Relaxed structures: Fm-3m CoSi2(110) on Pnma Ca2GeO4(010)

3 cells of CoSi2(110) on 1 of Ca2GeO4(010), with [001] along [001]; the film is strained by +0.8% and −1.3% in the plane and +0.5% along its normal. The learned potential PET-MAD placed the film on the substrate, for up to three pairs of terminations. DFT then relaxed up to 6 Å on each side of the interface, with the rest of the substrate held and the rest of the film rigid, and the same atoms of each slab alone.

The interface (24 Ca, 21 Co, 12 Ge, 48 O and 42 Si atoms), relaxed in r2SCAN+rVV10:
147
Lattice="5.2371 0 0 0 11.3542 0 0 0 46.08" pbc="T T F"
Ca 4.988 0.56 6.821
O 3.812 9.83 6.775
O 4.711 2.891 7.232
O 4.401 6.026 7.981
O 1.135 10.409 8.075
Ge 5.043 4.382 8.192
Ca 5.108 8.162 8.197
Ge 2.886 10.291 8.182
O 1.52 4.49 8.354
O 3.558 0.561 8.455
Ca 2.704 2.634 8.591
O 3.619 9.378 9.523
O 4.139 3.944 9.707
Ca 2.712 5.812 9.679
Ca 5.197 11.231 9.98
O 1.077 7.643 10.148
O 1.396 1.783 10.234
O 1.18 5.205 11.519
Ge 0.38 6.785 11.542
O 3.982 1.031 11.582
Ge 2.241 1.061 11.604
Ca 5.233 3.231 11.582
O 3.871 6.766 11.554
Ca 2.645 8.812 11.616
O 1.508 10.787 11.615
O 1.487 1.864 12.975
O 1.132 7.541 12.975
Ca 0 0 13.267
Ca 2.619 5.677 13.267
O 4.105 3.813 13.559
O 3.75 9.49 13.559
O 3.729 0.528 14.959
Ca 2.577 2.505 14.959
O 1.386 4.622 14.959
Ge 4.877 4.583 14.959
O 4.126 6.205 14.959
Ca 0.042 8.182 14.959
O 1.232 10.299 14.959
Ge 2.979 10.26 14.959
O 4.105 3.813 16.359
O 3.75 9.49 16.359
Ca 0 0 16.652
Ca 2.619 5.677 16.652
O 1.487 1.864 16.944
O 1.132 7.541 16.944
Ge 2.258 1.094 18.344
O 4.005 1.055 18.344
Ca 5.195 3.172 18.344
O 1.111 5.149 18.344
O 3.851 6.732 18.344
Ge 0.36 6.771 18.344
Ca 2.66 8.849 18.344
O 1.508 10.826 18.344
O 1.487 1.864 19.744
O 1.132 7.541 19.744
Ca 0 0 20.036
Ca 2.619 5.677 20.036
O 4.105 3.813 20.329
O 3.75 9.49 20.329
O 4.162 6.254 21.649
Ca 2.599 2.471 21.729
O 1.375 4.641 21.706
Ge 4.872 4.619 21.694
Ca 0.05 8.225 21.704
O 1.246 10.285 21.736
O 3.772 0.488 21.78
Ge 2.991 10.247 21.753
O 4.026 3.918 23.084
O 3.719 9.393 23.131
Ca 2.61 5.876 23.273
O 1.486 1.792 23.648
Ca 0.032 11.198 23.586
O 1.08 7.646 23.824
Ca 0.03 3.087 24.785
O 1.107 5.102 24.818
O 4.069 1.211 24.929
Ge 2.362 1.114 25.053
O 3.82 6.598 25.07
Ge 0.318 6.657 25.077
O 1.706 10.866 25.131
Ca 2.666 8.835 25.204
O 1.826 2.42 26.264
Ca 2.663 4.709 26.366
O 1.168 7.368 26.541
Si 1.255 2.538 27.961
Co 5.162 8.432 27.957
Co 5.137 0.688 28.089
Co 5.217 4.571 28.078
Si 1.171 6.471 28.125
Si 3.776 10.202 28.09
Si 4.086 2.661 28.217
Si 1.288 10.265 28.186
Si 4.01 6.501 28.264
Co 2.57 2.658 29.842
Si 1.252 0.767 29.927
Co 2.552 6.483 29.886
Si 1.239 8.376 29.924
Si 3.889 8.406 29.932
Si 3.868 0.74 29.957
Si 1.265 4.54 29.966
Si 3.875 4.559 29.965
Co 2.56 10.239 30.033
Co 5.189 0.801 31.809
Si 1.267 2.673 31.794
Si 3.867 2.671 31.802
Co 5.183 4.56 31.826
Si 1.256 6.452 31.816
Si 3.874 6.454 31.823
Co 5.186 8.335 31.805
Si 1.232 10.241 31.862
Si 3.9 10.245 31.858
Si 1.258 0.778 33.704
Si 3.873 0.779 33.704
Co 2.566 2.671 33.704
Si 1.258 4.562 33.704
Si 3.873 4.564 33.704
Co 2.566 6.455 33.704
Si 1.258 8.347 33.704
Si 3.873 8.348 33.704
Co 2.566 10.24 33.704
Co 5.183 0.775 35.601
Si 1.25 2.669 35.56
Si 3.881 2.668 35.562
Co 5.183 4.559 35.601
Si 1.25 6.454 35.56
Si 3.881 6.453 35.562
Co 5.183 8.344 35.601
Si 1.25 10.239 35.56
Si 3.881 10.238 35.562
Co 2.56 2.668 37.431
Co 2.56 6.453 37.431
Co 2.56 10.238 37.431
Si 1.248 0.778 37.483
Si 3.875 0.778 37.48
Si 1.248 4.563 37.483
Si 3.875 4.563 37.48
Si 1.248 8.348 37.483
Si 3.875 8.347 37.48
Co 5.177 0.78 39.33
Si 1.217 2.674 39.266
Si 3.902 2.673 39.269
Co 5.177 4.565 39.33
Si 1.217 6.459 39.266
Si 3.902 6.458 39.269
Co 5.177 8.35 39.33
Si 1.217 10.244 39.266
Si 3.902 10.242 39.269

The strained slab of Fm-3m CoSi2(110) alone (21 Co and 42 Si atoms), relaxed in r2SCAN+rVV10:
63
Lattice="5.2371 0 0 0 11.3542 0 0 0 25.6" pbc="T T F"
Co 5.191 0.775 7.126
Co 5.191 4.559 7.126
Co 5.191 8.344 7.126
Si 1.243 2.667 7.227
Si 3.902 2.667 7.227
Si 1.243 6.452 7.227
Si 3.902 6.452 7.227
Si 1.243 10.236 7.227
Si 3.902 10.237 7.227
Si 1.256 0.774 9.016
Si 3.89 0.775 9.017
Co 2.573 2.667 9.048
Si 1.256 4.559 9.016
Si 3.89 4.559 9.017
Co 2.573 6.452 9.048
Si 1.256 8.344 9.016
Si 3.89 8.344 9.017
Co 2.573 10.236 9.048
Co 5.192 0.774 10.905
Si 1.259 2.667 10.924
Si 3.889 2.667 10.924
Co 5.192 4.559 10.905
Si 1.259 6.451 10.924
Si 3.889 6.452 10.924
Co 5.192 8.344 10.905
Si 1.259 10.236 10.924
Si 3.889 10.236 10.924
Si 1.267 0.773 12.798
Si 3.882 0.774 12.798
Co 2.574 2.666 12.798
Si 1.267 4.558 12.798
Si 3.882 4.559 12.798
Co 2.574 6.451 12.798
Si 1.267 8.343 12.798
Si 3.882 8.344 12.798
Co 2.574 10.236 12.798
Co 5.191 0.77 14.695
Si 1.259 2.665 14.654
Si 3.89 2.664 14.656
Co 5.191 4.555 14.695
Si 1.259 6.45 14.654
Si 3.89 6.449 14.656
Co 5.191 8.34 14.695
Si 1.259 10.234 14.654
Si 3.89 10.233 14.656
Co 2.569 2.664 16.525
Co 2.569 6.449 16.525
Co 2.569 10.234 16.525
Si 1.257 0.774 16.577
Si 3.884 0.774 16.574
Si 1.257 4.559 16.577
Si 3.884 4.558 16.574
Si 1.257 8.343 16.577
Si 3.884 8.343 16.574
Co 5.186 0.776 18.424
Si 1.226 2.67 18.36
Si 3.91 2.669 18.363
Co 5.186 4.561 18.424
Si 1.226 6.455 18.36
Si 3.91 6.453 18.363
Co 5.186 8.346 18.424
Si 1.226 10.24 18.36
Si 3.91 10.238 18.363
